Relaxed surfaces of HgAg2SnTe4 (I-42m)

Miller indices refer to the conventional cell with roughly a = 6.4 Å, c = 12.9 Å. A slab's termination, or an adsorbate's site, needn't be the most stable one. Unless it was free, the lattice is the bulk crystal's, which may come from another functional.

A (001) slab (4 Ag, 2 Hg, 2 Sn and 8 Te atoms), relaxed in r2SCAN+rVV10:
16
Lattice="6.4326 0 0 0 6.4326 0 0 0 27.2824" pbc="T T F"
Ag 0 3.216 8.591
Te 1.915 1.445 8.724
Te 4.518 4.987 8.724
Hg 0 0 10.328
Sn 3.216 3.216 10.464
Te 4.9 1.699 12.095
Te 1.533 4.734 12.095
Ag 3.216 0 13.395
Ag 0 3.216 13.888
Te 1.684 1.517 15.188
Te 4.749 4.915 15.188
Sn 0 0 16.819
Hg 3.216 3.216 16.955
Te 5.131 1.771 18.559
Te 1.301 4.661 18.559
Ag 3.216 0 18.691

A (001) slab (4 Ag, 2 Hg, 2 Sn and 8 Te atoms), relaxed in r2SCAN+rVV10 with the first 8 atoms held:
16
Lattice="6.4326 0 0 0 6.4326 0 0 0 25.6151" pbc="T T F"
Te 1.636 1.636 10.307
Te 4.797 4.797 10.307
Hg 0 0 11.974
Sn 3.216 3.216 11.974
Te 4.797 1.636 13.641
Te 1.636 4.797 13.641
Ag 3.216 0 15.195
Ag 0 3.216 15.195
Te 5.456 0.976 7.32
Te 0.976 5.456 7.32
Ag 3.216 0 8.661
Ag 0 3.216 8.661
Te 1.288 1.288 16.782
Te 5.145 5.145 16.782
Hg 3.216 3.216 17.271
Sn 0 0 18.936

A (211) slab (8 Ag, 4 Hg, 4 Sn and 16 Te atoms), relaxed in r2SCAN+rVV10 with the first 12 atoms held:
32
Lattice="7.8853 0 0 0.0141 12.0388 0 0 0 25.2556" pbc="T T F"
Te 5.334 6.021 10.686
Hg 2.638 6.88 11.037
Te 3.9 1.705 11.339
Ag 1.319 2.581 11.739
Te 2.665 9.52 12.114
Sn 0.014 10.32 12.44
Te 1.276 5.116 12.815
Ag 6.58 6.021 13.142
Te 0.073 0.862 13.494
Hg 5.262 1.722 13.844
Te 6.537 8.585 14.147
Ag 3.957 9.461 14.546
Te 3.749 2.621 7.284
Te 2.991 11.98 7.693
Ag 1.954 4.428 8.206
Te 1.797 7.081 8.388
Hg 0.534 0.053 8.961
Te 7.863 2.803 9.277
Ag 7.289 7.498 9.497
Sn 5.192 3.415 9.657
Te 6.615 10.225 9.949
Ag 3.923 11.191 10.248
Te 5.216 4.394 14.861
Sn 2.533 5.163 15.293
Te 3.923 12.01 15.639
Ag 1.248 0.986 16.089
Hg 0.547 9.046 16.16
Te 2.912 7.675 16.451
Ag 6.938 3.463 16.681
Te 1.629 3.491 17.283
Sn 5.946 0.95 17.353
Te 0.122 11.159 17.877
